Relaxed structures: I-42m Cu2WS4(001) on F-43m GaAs(100)

1 cell of Cu2WS4(001) on 2 of GaAs(100), with [100] along [001]; the film is strained by +4.7% and +4.7% in the plane and −5.5% along its normal. The learned potential PET-MAD placed the film on the substrate, for up to three pairs of terminations. DFT then relaxed up to 6 Å on each side of the interface, with the rest of the substrate held and the rest of the film rigid, and the same atoms of each slab alone.

The interface (16 As, 8 Cu, 16 Ga, 16 S and 4 W atoms), relaxed in r2SCAN+rVV10:
60
Lattice="3.9949 3.9949 0 -3.9949 3.9949 0 0 0 53.76" pbc="T T F"
Ga -3.994 3.994 7.133
As -0.006 2.286 7.228
As -0.003 5.702 7.228
Ga 1.994 1.995 8.736
Ga 1.993 5.991 8.735
As -2 3.992 10.183
As 1.999 3.991 10.182
Ga 0 0 11.591
Ga 0 3.995 11.591
As 0 1.998 13.003
As 0 5.992 13.003
Ga -1.997 1.997 14.415
Ga 1.998 1.998 14.415
As -1.998 3.995 15.828
As 1.997 3.995 15.828
Ga 0 0 17.24
Ga 0 3.995 17.24
As 0 1.998 18.653
As 0 5.992 18.653
Ga -1.997 1.997 20.065
Ga 1.998 1.998 20.065
As -1.998 3.995 21.477
As 1.997 3.995 21.477
Ga 0 0.002 22.906
Ga 0 3.996 22.887
As -0.001 2.012 24.295
As -0.001 5.981 24.294
Ga -1.999 2 25.733
Ga 1.996 2 25.733
As -2.295 3.998 27.203
As 2.29 3.998 27.203
Ga -0.002 3.997 27.627
S 0 2.171 29.729
S 0 5.84 29.728
Cu -1.998 2.009 30.957
Cu 1.998 2.009 30.957
W -0.001 4.006 31.04
S -1.899 4.006 32.214
S 1.898 4.006 32.214
S 0.001 1.881 34.583
S -0.001 6.134 34.577
W -0.003 0.011 35.801
Cu -1.998 2.012 35.801
Cu 1.998 2.002 35.801
S -2.133 4.003 37.027
S 2.127 4.007 37.023
S -0.001 2.139 39.354
S 0.001 5.876 39.359
Cu -1.997 2.002 40.578
Cu 1.997 2.012 40.578
W -0.003 4.006 40.578
S -1.868 4.007 41.8
S 1.862 4.003 41.804
S -0.004 1.87 44.189
S -0.003 6.136 44.187
W -0.004 0.008 45.427
Cu -1.998 2.008 45.406
Cu 1.994 2.002 45.404
S 2.126 4.003 46.648
S -2.136 4.001 46.655

The strained slab of I-42m Cu2WS4(001) alone (8 Cu, 16 S and 4 W atoms), relaxed in r2SCAN+rVV10:
28
Lattice="3.9949 3.9949 0 -3.9949 3.9949 0 0 0 30.24" pbc="T T F"
S 0.003 2.149 6.65
S 0.003 5.874 6.65
Cu -1.994 2.013 7.9
Cu 2 2.014 7.9
W 0.002 4.011 7.885
S -1.855 4.011 9.131
S 1.859 4.011 9.131
S 0.004 1.885 11.512
S 0.002 6.138 11.507
W 0 0.015 12.731
Cu -1.995 2.016 12.731
Cu 2.001 2.006 12.731
S -2.13 4.007 13.957
S 2.13 4.011 13.953
S 0.002 2.143 16.284
S 0.004 5.88 16.289
Cu -1.994 2.006 17.508
Cu 2 2.016 17.508
W 0 4.01 17.508
S -1.865 4.011 18.729
S 1.865 4.007 18.734
S -0.001 1.874 21.119
S 0 6.14 21.117
Cu -1.995 2.012 22.336
Cu 1.997 2.005 22.334
W -0.002 0.011 22.357
S -2.133 4.005 23.585
S 2.129 4.006 23.578

The interface (16 As, 8 Cu, 16 Ga, 16 S and 4 W atoms), relaxed in r2SCAN+rVV10:
60
Lattice="3.9949 3.9949 0 -3.9949 3.9949 0 0 0 53.76" pbc="T T F"
As 0.002 5.972 6.527
Ga -1.498 5.989 8.312
Ga 1.494 5.989 8.319
As -1.999 3.994 9.639
As 1.998 3.991 9.64
Ga 0 0.022 11.072
Ga -0.001 3.974 11.071
As 0 1.998 12.487
As 0 5.992 12.487
Ga -1.997 1.997 13.899
Ga 1.998 1.998 13.899
As -1.998 3.995 15.311
As 1.997 3.995 15.311
Ga 0 0 16.724
Ga 0 3.995 16.724
As 0 1.998 18.136
As 0 5.992 18.136
Ga -1.997 1.997 19.549
Ga 1.998 1.998 19.549
As -1.998 3.995 20.961
As 1.997 3.995 20.961
Ga 0 0 22.373
Ga 0 3.995 22.373
As -0.009 1.986 23.731
As -0.01 6.007 23.823
Ga 1.913 1.948 25.194
Ga -1.935 2.01 25.192
As 1.925 3.982 26.557
As -1.961 3.979 26.668
Ga -0.068 7.376 27.841
Ga 0.048 4.881 27.885
As -0.292 1.366 29.21
S 0.687 4.71 30.478
S -2.874 4.829 30.916
W 2.771 4.824 31.537
Cu 0.736 6.644 31.694
Cu 0.803 2.916 31.894
S -1.287 2.596 32.894
S 2.846 3.038 32.927
S -3.088 4.798 35.221
S 0.648 4.8 35.226
Cu 0.779 2.801 36.445
W -1.222 4.796 36.445
Cu 0.77 6.797 36.445
S -1.221 2.931 37.667
S -1.225 6.661 37.671
S 0.648 0.805 40.003
S 0.907 4.798 39.998
Cu 0.77 2.802 41.222
W 2.773 4.796 41.222
Cu 0.779 6.796 41.222
S -1.225 2.666 42.448
S 2.774 2.931 42.443
S -3.086 4.795 44.831
S 0.638 4.795 44.832
Cu 0.775 2.8 46.05
Cu 0.769 6.793 46.048
W -1.225 4.794 46.071
S -1.225 2.93 47.292
S -1.226 6.657 47.299
